Relaxed surfaces of Ti5Si3 (P63/mcm)

Miller indices refer to the conventional cell with roughly a = 7.4 Å, c = 5.1 Å. A slab's termination, or an adsorbate's site, needn't be the most stable one. Unless it was free, the lattice is the bulk crystal's, which may come from another functional.

A (11-22) slab (30 Si and 50 Ti atoms), relaxed in r2SCAN+rVV10:
80
Lattice="9.0122 0 0 0 12.874 0 0 0 24.3022" pbc="T T F"
Si 6.053 0 7.476
Ti 1.494 1.61 7.677
Si 5.365 3.901 7.723
Si 5.365 8.973 7.723
Ti 1.494 11.264 7.677
Ti 7.257 2.218 7.819
Ti 7.257 10.656 7.819
Ti 2.828 4.291 7.901
Ti 2.828 8.583 7.901
Si 0.296 3.882 8.1
Si 0.296 8.992 8.1
Ti 5.155 6.437 8.168
Ti 0.481 6.437 8.336
Si 8.615 0 8.359
Ti 4.361 1.603 8.536
Ti 4.361 11.271 8.536
Si 2.868 6.437 9.376
Ti 7.317 4.822 9.499
Ti 7.317 8.052 9.499
Si 2.414 2.544 9.861
Si 2.414 10.331 9.861
Ti 2.063 0 10.016
Ti 8.815 2.094 9.981
Ti 8.815 10.78 9.981
Ti 6.546 0 10.086
Ti 4.289 4.338 10.077
Ti 4.289 8.536 10.077
Si 6.234 2.532 10.235
Si 6.234 10.342 10.235
Ti 1.298 4.813 10.591
Ti 1.298 8.061 10.591
Si 5.746 6.437 10.73
Si 8.885 0 11.546
Ti 4.289 1.608 11.641
Ti 4.289 11.266 11.641
Si 8.338 3.888 11.885
Si 8.338 8.986 11.885
Ti 8.076 6.437 12.128
Ti 1.258 2.136 12.151
Ti 5.764 4.262 12.151
Ti 3.452 6.437 12.175
Ti 5.764 8.612 12.151
Ti 1.258 10.738 12.151
Si 3.19 3.888 12.417
Si 3.19 8.986 12.417
Ti 7.239 1.608 12.661
Ti 7.239 11.266 12.661
Si 2.643 0 12.756
Si 5.782 6.437 13.573
Ti 1.218 4.813 13.711
Ti 1.218 8.061 13.711
Si 5.294 2.532 14.067
Si 5.294 10.342 14.067
Ti 4.982 0 14.216
Ti 7.239 4.338 14.225
Ti 7.239 8.536 14.225
Ti 0.453 0 14.286
Ti 2.713 2.094 14.322
Ti 2.713 10.78 14.322
Si 0.101 2.544 14.442
Si 0.101 10.331 14.442
Ti 4.211 4.822 14.803
Ti 4.211 8.052 14.803
Si 8.659 6.437 14.927
Ti 7.167 1.603 15.767
Ti 7.167 11.271 15.767
Si 2.913 0 15.943
Ti 2.035 6.437 15.966
Ti 6.373 6.437 16.134
Si 2.219 3.882 16.202
Si 2.219 8.992 16.202
Ti 8.7 4.291 16.401
Ti 8.7 8.583 16.401
Ti 4.271 2.218 16.483
Ti 4.271 10.656 16.483
Ti 1.022 1.61 16.625
Si 6.163 3.901 16.58
Si 6.163 8.973 16.58
Ti 1.022 11.264 16.625
Si 5.475 0 16.826

A (21-31) slab (30 Si and 50 Ti atoms), relaxed in r2SCAN+rVV10:
80
Lattice="9.0122 0 0 2.6988 12.3229 0 0 0 25.0534" pbc="T T F"
Si 7.214 11.305 7.445
Ti 5.927 2.626 7.491
Ti 9.02 2.202 7.772
Ti 4.402 7.284 7.751
Si 9.888 4.598 8.04
Si 6.987 7.391 8.041
Ti 2.206 0.036 8.21
Ti 6.845 0.041 8.238
Si 4.66 4.806 8.19
Si 1.911 7.749 8.263
Ti 8.821 9.384 8.268
Ti 7.267 4.708 8.399
Ti 2.745 2.954 8.529
Ti 5.681 9.483 8.716
Ti 2.766 10.229 8.742
Si 4.493 1.097 8.881
Ti 8.857 6.475 9.493
Si 7.355 2.35 9.592
Ti 2.751 5.728 9.68
Ti 7.234 11.108 10.031
Si 3.76 8.232 10.133
Si 9.848 10.884 10.248
Ti 9.036 0.556 10.315
Ti 5.096 3.52 10.339
Ti 5.691 6.576 10.253
Ti 9.598 3.607 10.397
Si 7.563 8.553 10.402
Si 4.64 11.186 10.412
Ti 10.192 8.338 10.703
Ti 2.951 1.363 10.94
Ti 5.928 0.705 11.059
Si 7.397 4.859 11.055
Si 10.21 5.924 11.722
Ti 2.739 10.037 11.807
Ti 5.706 9.296 11.981
Ti 7.389 2.464 12.181
Si 0.978 2.104 12.408
Si 6.729 11.838 12.449
Ti 2.851 4.122 12.463
Ti 3.556 7.175 12.508
Ti 7.971 7.162 12.545
Si 4.799 2.499 12.604
Ti 8.677 10.215 12.59
Si 10.55 12.232 12.646
Ti 4.138 11.872 12.873
Ti 5.822 5.04 13.073
Ti 8.789 4.3 13.246
Si 10.33 8.413 13.331
Ti 2.901 1.309 13.994
Si 4.131 9.477 13.999
Ti 5.878 0.651 14.113
Ti 1.336 5.999 14.35
Si 6.888 3.151 14.641
Ti 8.805 1.457 14.738
Si 3.965 5.783 14.651
Ti 10.942 10.73 14.657
Ti 6.432 10.817 14.714
Si 1.68 3.452 14.805
Ti 5.837 7.761 14.8
Si 7.768 6.105 14.92
Ti 4.294 3.228 15.022
Ti 8.777 8.609 15.374
Si 4.172 11.987 15.462
Ti 2.671 7.862 15.56
Si 4.336 0.917 16.172
Ti 8.762 4.108 16.311
Ti 5.847 4.854 16.337
Ti 8.783 11.383 16.525
Ti 4.261 9.628 16.655
Ti 1.984 1.972 16.815
Ti 6.623 1.978 16.844
Ti 2.707 4.953 16.785
Si 9.617 6.588 16.79
Si 6.868 9.531 16.863
Si 4.54 6.946 17.013
Si 10.652 9.739 17.013
Ti 7.126 7.053 17.302
Ti 11.52 12.135 17.281
Si 4.314 3.032 17.608
Ti 5.6 11.711 17.562

A (10-10) slab (12 Si and 20 Ti atoms), relaxed in r2SCAN+rVV10 with the first 12 atoms held:
32
Lattice="5.0963 0 0 0 7.4328 0 0 0 25.965" pbc="T T F"
Si 1.274 2.259 11.262
Si 3.822 5.174 11.262
Ti 0 0 11.641
Ti 2.548 0 11.641
Ti 3.822 2.787 12.178
Ti 1.274 4.645 12.178
Si 3.822 0.801 13.787
Ti 1.274 1.858 13.787
Ti 3.822 5.574 13.787
Si 1.274 6.632 13.787
Ti 3.822 2.787 15.396
Ti 1.274 4.645 15.396
Si 1.274 2.939 7.322
Si 3.822 4.493 7.322
Ti 3.822 1.877 7.433
Ti 1.274 5.556 7.433
Ti 1.274 0.948 8.928
Ti 3.822 6.485 8.928
Ti 0 3.716 9.48
Ti 2.548 3.716 9.48
Si 3.822 1.443 9.874
Si 1.274 5.99 9.874
Ti 0 0 15.974
Ti 2.548 0 15.974
Si 1.274 2.281 16.254
Si 3.822 5.151 16.254
Si 3.822 1.452 17.868
Si 1.274 5.981 17.868
Ti 0 3.716 18.014
Ti 2.548 3.716 18.014
Ti 1.274 1.023 18.448
Ti 3.822 6.41 18.448

A (10-12) slab (30 Si and 50 Ti atoms), relaxed in r2SCAN+rVV10:
80
Lattice="7.4328 0 0 0 13.846 0 0 0 26.0358" pbc="T T F"
Si 5.97 3.75 7.543
Si 5.18 10.673 7.543
Ti 0.185 5.673 7.816
Ti 3.531 12.596 7.816
Ti 0.764 2.763 8.074
Ti 2.952 9.686 8.074
Si 2.868 1.293 8.157
Si 0.849 8.216 8.157
Ti 5.514 1.435 8.447
Ti 5.636 8.358 8.447
Ti 3.593 3.74 8.552
Ti 0.123 10.663 8.552
Si 5.202 5.829 8.941
Si 5.948 12.752 8.941
Ti 2.791 6.769 9.017
Ti 0.925 13.692 9.017
Si 1.461 4.654 9.757
Si 2.255 11.577 9.757
Ti 6.529 3.812 10.173
Ti 7.375 6.756 10.201
Ti 4.62 10.735 10.173
Ti 3.774 13.679 10.201
Ti 1.863 2.312 10.678
Si 4.499 2.346 10.667
Ti 1.853 9.235 10.678
Si 6.65 9.269 10.667
Ti 3.768 4.823 10.989
Ti 7.382 11.746 10.989
Ti 6.512 0.84 11.187
Ti 4.637 7.763 11.187
Si 2.248 6.891 11.58
Si 1.469 13.814 11.58
Si 5.976 5.651 12.136
Si 5.173 12.574 12.136
Ti 0.928 4.77 12.459
Ti 2.789 11.693 12.459
Ti 3.707 0.811 12.618
Ti 0.01 7.734 12.618
Si 2.938 3.283 13.018
Ti 5.574 3.283 13.018
Si 0.778 10.206 13.018
Ti 5.576 10.206 13.018
Ti 3.707 5.755 13.418
Ti 0.01 12.678 13.418
Ti 0.928 1.795 13.577
Ti 2.789 8.718 13.577
Si 5.976 0.914 13.899
Si 5.173 7.837 13.899
Si 1.469 6.597 14.456
Si 2.248 13.52 14.456
Ti 6.512 5.725 14.849
Ti 4.637 12.648 14.849
Ti 3.768 1.742 15.047
Ti 7.382 8.665 15.047
Si 4.499 4.219 15.369
Ti 1.863 4.253 15.358
Si 6.65 11.142 15.369
Ti 1.853 11.176 15.358
Ti 3.774 6.732 15.835
Ti 7.375 13.655 15.835
Ti 6.529 2.753 15.863
Ti 4.62 9.676 15.863
Si 1.461 1.912 16.279
Si 2.255 8.835 16.279
Ti 0.925 6.72 17.019
Ti 2.791 13.643 17.019
Si 5.202 0.736 17.095
Si 5.948 7.659 17.095
Ti 3.593 2.825 17.484
Ti 0.123 9.748 17.484
Ti 5.514 5.13 17.589
Ti 5.636 12.053 17.589
Si 2.868 5.272 17.879
Si 0.849 12.195 17.879
Ti 0.764 3.802 17.962
Ti 2.952 10.726 17.962
Ti 0.185 0.892 18.22
Ti 3.531 7.815 18.22
Si 5.97 2.816 18.493
Si 5.18 9.739 18.493

A (10-10) slab (12 Si and 20 Ti atoms), relaxed in r2SCAN+rVV10:
32
Lattice="5.0963 0 0 0 7.4328 0 0 0 26.1868" pbc="T T F"
Si 1.274 2.251 7.352
Si 3.822 5.182 7.352
Ti 0 0 7.728
Ti 2.548 0 7.728
Ti 3.822 2.777 8.225
Ti 1.274 4.656 8.225
Si 3.822 0.824 9.854
Ti 1.274 1.863 9.899
Ti 3.822 5.57 9.899
Si 1.274 6.609 9.854
Ti 3.822 2.792 11.485
Ti 1.274 4.641 11.485
Ti 0 0 12.003
Ti 2.548 0 12.003
Si 1.274 2.264 12.405
Si 3.822 5.169 12.405
Si 3.822 1.453 13.782
Si 1.274 5.98 13.782
Ti 0 3.716 14.184
Ti 2.548 3.716 14.184
Ti 1.274 0.925 14.702
Ti 3.822 6.508 14.702
Ti 3.822 1.853 16.288
Si 1.274 2.893 16.332
Si 3.822 4.54 16.332
Ti 1.274 5.579 16.288
Ti 1.274 0.939 17.962
Ti 3.822 6.494 17.962
Ti 0 3.716 18.459
Ti 2.548 3.716 18.459
Si 3.822 1.465 18.835
Si 1.274 5.967 18.835

A (22-41) slab (36 Si and 60 Ti atoms), relaxed in r2SCAN+rVV10:
96
Lattice="12.615 0 0 6.0458 11.0719 0 0 0 25.1747" pbc="T T F"
Si 4.056 6.84 7.512
Ti 7.911 7.235 7.525
Si 7.96 0.283 7.562
Ti 15.139 9.006 7.924
Ti 10.521 0.608 7.98
Si 12.833 7.583 7.965
Ti 5.501 8.941 7.964
Ti 12.146 5.082 8.212
Ti 10.312 8.3 8.21
Si 9.758 5.819 8.451
Ti 6.216 1.851 8.763
Ti 4.588 4.542 8.751
Si 7.989 9.383 8.93
Si 8.785 2.214 9.025
Ti 14.588 6.008 8.972
Si 6.099 6.618 9.038
Ti 12.304 9.886 8.978
Si 12.061 2.596 9.09
Ti 7.564 4.509 9.141
Ti 0.467 0.309 9.623
Ti 3.693 0.298 9.556
Ti 2.066 3.102 9.572
Si 16.815 9.987 9.78
Ti 16.487 7.421 10.054
Ti 14.411 10.921 10.08
Si 14.058 8.331 10.221
Ti 10.313 4.177 10.319
Ti 11.723 6.944 10.361
Ti 8.614 7.063 10.371
Si 12.995 4.771 10.694
Si 10.463 9.129 10.718
Ti 10.429 1.229 10.821
Ti 6.088 8.56 10.802
Si 5.989 0.587 10.912
Si 3.424 4.988 10.925
Ti 4.643 2.752 11.24
Ti 7.76 2.659 11.322
Ti 6.066 5.539 11.345
Si 2.276 1.346 11.39
Ti 12.506 2.402 11.707
Ti 8.112 9.818 11.664
Si 18.32 10.867 12.024
Ti 14.438 6.711 12.176
Ti 12.814 9.442 12.194
Ti 15.952 9.461 12.289
Si 4.517 7.241 12.547
Si 8.535 0.491 12.569
Si 10.126 3.096 12.605
Ti 14.536 3.665 12.577
Si 7.574 7.418 12.628
Ti 10.171 10.993 12.597
Ti 8.755 5.198 12.886
Ti 11.892 5.217 12.98
Ti 10.268 7.948 12.999
Si 6.387 3.792 13.151
Ti 6.155 1.185 13.468
Ti 3.98 4.841 13.51
Si 3.77 2.241 13.784
Ti 6.025 9.12 13.829
Ti 1.403 0.835 13.934
Ti 10.901 0.928 13.853
Si 8.668 9.671 14.249
Si 12.672 3.001 14.263
Ti 8.232 2.358 14.354
Ti 6.003 6.099 14.373
Si 14.243 5.53 14.456
Si 11.712 9.888 14.48
Ti 16.093 7.596 14.803
Ti 12.983 7.715 14.814
Ti 14.393 10.482 14.856
Si 10.649 6.328 14.954
Ti 10.295 3.738 15.094
Ti 8.219 7.238 15.121
Si 7.892 4.672 15.394
Ti 3.98 0.485 15.603
Ti 2.353 3.289 15.618
Ti 5.578 3.278 15.551
Ti 17.143 10.15 16.034
Si 6.6 0.991 16.085
Si 9.876 1.373 16.15
Si 5.992 8.041 16.136
Ti 12.402 4.773 16.197
Si 4.103 5.276 16.245
Ti 10.119 8.651 16.202
Ti 12.445 1.736 16.412
Ti 7.503 10.117 16.423
Si 14.948 8.84 16.724
Ti 14.395 6.359 16.965
Ti 12.561 9.577 16.963
Ti 8.14 2.979 17.194
Ti 6.59 5.718 17.211
Si 11.874 7.076 17.21
Ti 9.567 5.653 17.251
Si 10.701 3.304 17.613
Ti 4.18 7.424 17.65
Si 8.036 7.819 17.662

A (21-32) slab (36 Si and 60 Ti atoms), relaxed in r2SCAN+rVV10:
96
Lattice="9.0122 0 0 3.2483 15.3756 0 0 0 25.6373" pbc="T T F"
Si 1.193 4.562 7.4
Ti 2.129 0.147 7.765
Ti 4.995 10.6 8.044
Ti 3.107 2.943 8.086
Si 4.766 8.04 8.11
Si 7.426 10.943 8.114
Ti 9.133 2.313 8.167
Ti 3.049 6.094 8.221
Ti 7.716 13.431 8.544
Ti 6.162 5.852 8.649
Si 5.091 13.144 8.645
Si 4.419 0.817 8.713
Ti 9.21 6.599 8.926
Si 10.231 13.349 9.161
Ti 6.105 2.703 9.31
Ti 2.447 8.833 9.366
Ti 6.958 8.828 9.373
Si 8.083 4.328 9.499
Ti 3.279 14.966 9.731
Si 4.283 4.498 9.825
Ti 9.263 11.002 9.778
Ti 3.205 11.736 9.763
Si 1.725 1.522 9.866
Ti 1.675 4.13 9.93
Ti 6.31 14.691 10.399
Ti 4.705 6.992 10.519
Si 4.655 9.641 10.498
Ti 6.068 0.054 10.561
Si 2.092 6.642 10.597
Ti 6.309 11.58 10.561
Si 7.303 6.818 10.828
Ti 3.903 2.301 11.079
Ti 8.4 2.316 11.067
Si 8.276 13.092 11.137
Ti 6.169 4.526 11.542
Ti 9.221 8.374 11.523
Si 4.408 13.324 11.541
Si 10.894 10.306 11.553
Ti 9.21 5.246 11.693
Ti 10.849 12.901 11.654
Si 8.02 0.061 12.232
Ti 1.627 0.463 12.233
Si 1.583 3.105 12.304
Ti 3.285 8.228 12.271
Ti 3.233 5.054 12.442
Ti 6.264 8.962 12.408
Si 4.211 0.275 12.575
Ti 4.094 11.12 12.821
Ti 8.532 11.15 12.816
Si 5.167 6.619 13.063
Ti 6.145 1.841 13.195
Ti 6.363 13.308 13.229
Si 7.796 3.789 13.334
Ti 7.752 6.431 13.404
Si 10.37 6.833 13.406
Ti 9.342 14.041 13.367
Ti 9.18 1.648 13.944
Ti 10.79 9.369 13.983
Ti 3.209 2.369 14.095
Si 8.218 8.946 14.096
Si 10.745 11.964 14.085
Ti 3.406 13.896 14.114
Si 4.351 9.178 14.5
Ti 0.979 4.578 14.57
Ti 5.476 4.594 14.558
Si 2.076 0.076 14.809
Si 7.287 0.252 15.04
Ti 3.311 6.84 15.077
Ti 6.318 10.69 15.076
Si 7.971 12.628 15.139
Ti 7.922 15.278 15.118
Ti 6.316 7.579 15.238
Ti 7.703 2.765 15.707
Si 5.096 2.397 15.812
Si 7.653 5.372 15.772
Ti 9.348 7.304 15.907
Ti 9.422 10.534 15.874
Ti 3.363 11.268 15.859
Si 1.296 2.566 16.139
Ti 3.273 4.192 16.328
Ti 5.669 13.442 16.264
Ti 10.18 13.437 16.271
Si 2.396 8.921 16.477
Ti 0.168 0.295 16.711
Si 4.96 6.077 16.924
Ti 3.216 1.042 16.989
Si 7.536 9.126 16.993
Ti 4.91 8.838 17.094
Ti 6.329 0.8 17.416
Ti 9.257 4.581 17.47
Si 5.201 11.327 17.523
Si 7.861 14.23 17.527
Ti 6.271 3.951 17.551
Ti 7.632 11.67 17.594
Ti 7.25 6.747 17.873
Si 8.186 2.332 18.238

A (31-40) slab (36 Si and 60 Ti atoms), relaxed in r2SCAN+rVV10:
96
Lattice="5.0963 0 0 0 26.7994 0 0 0 26.0429" pbc="T T F"
Si 3.822 23.689 7.338
Ti 3.822 16.38 8.217
Ti 3.822 21.354 8.216
Ti 1.274 22.979 8.186
Si 1.274 17.253 8.32
Ti 2.555 25.791 8.28
Ti 5.09 25.791 8.28
Si 1.274 1.252 8.429
Si 3.822 18.881 8.736
Si 3.822 8.079 8.8
Ti 2.614 10.322 8.93
Ti 5.031 10.322 8.93
Ti 1.274 19.826 8.985
Si 3.822 4.048 9.137
Ti 3.822 13.136 9.126
Ti 3.822 1.54 9.396
Ti 1.274 15.023 9.544
Si 1.274 12.446 9.652
Ti 1.274 3.365 9.854
Ti 2.577 6.137 10.021
Ti 5.068 6.137 10.021
Ti 3.822 23.54 9.967
Si 1.274 8.445 10.167
Si 1.274 24.521 10.161
Si 3.822 15.255 10.443
Si 3.822 26.09 10.544
Ti 2.551 17.523 10.616
Ti 5.094 17.523 10.616
Ti 1.274 0.3 10.825
Ti 3.822 20.331 10.847
Si 3.822 11.295 10.982
Ti 1.274 22.151 11.143
Ti 3.822 8.788 11.337
Si 1.274 19.626 11.537
Ti 3.822 3.827 11.695
Ti 1.274 10.549 11.679
Ti 2.549 13.423 11.812
Ti 5.095 13.423 11.812
Si 1.274 4.865 11.911
Si 1.274 15.702 12.027
Si 3.822 6.426 12.317
Si 3.822 22.462 12.276
Ti 2.55 24.751 12.438
Ti 5.095 24.751 12.438
Ti 1.274 7.448 12.53
Ti 3.822 0.777 12.587
Si 3.822 18.487 12.705
Ti 1.274 2.573 13.015
Ti 3.822 15.98 13.028
Si 1.274 0.066 13.338
Ti 3.822 11.105 13.513
Ti 1.274 17.777 13.456
Ti 0.002 20.602 13.605
Ti 2.547 20.602 13.605
Si 1.274 12.128 13.726
Si 1.274 22.891 13.767
Si 3.822 2.851 14.016
Si 3.822 13.688 14.132
Ti 0.001 5.131 14.231
Ti 2.547 5.131 14.231
Ti 1.274 14.727 14.348
Ti 3.822 8.004 14.364
Si 3.822 25.727 14.506
Ti 1.274 9.765 14.706
Ti 3.822 23.202 14.9
Si 1.274 7.259 15.061
Ti 3.822 18.254 15.218
Ti 1.274 25.021 15.196
Ti 0.003 1.031 15.427
Ti 2.546 1.031 15.427
Si 1.274 19.263 15.499
Si 1.274 3.298 15.6
Si 3.822 10.108 15.876
Si 3.822 20.831 15.881
Ti 0.029 12.416 16.021
Ti 2.519 12.416 16.021
Ti 1.274 21.813 16.076
Ti 3.822 15.188 16.189
Si 3.822 6.108 16.391
Ti 3.822 3.53 16.499
Ti 1.274 17.013 16.647
Ti 1.274 5.417 16.917
Si 1.274 14.506 16.906
Ti 0.065 8.231 17.113
Ti 2.483 8.231 17.113
Ti 3.822 25.527 17.058
Si 1.274 10.475 17.243
Si 1.274 26.471 17.306
Si 3.822 17.302 17.614
Si 3.822 1.3 17.722
Ti 1.274 2.174 17.826
Ti 0.007 19.562 17.763
Ti 2.541 19.562 17.763
Ti 1.274 23.999 17.827
Ti 3.822 22.374 17.857
Si 1.274 21.663 18.705
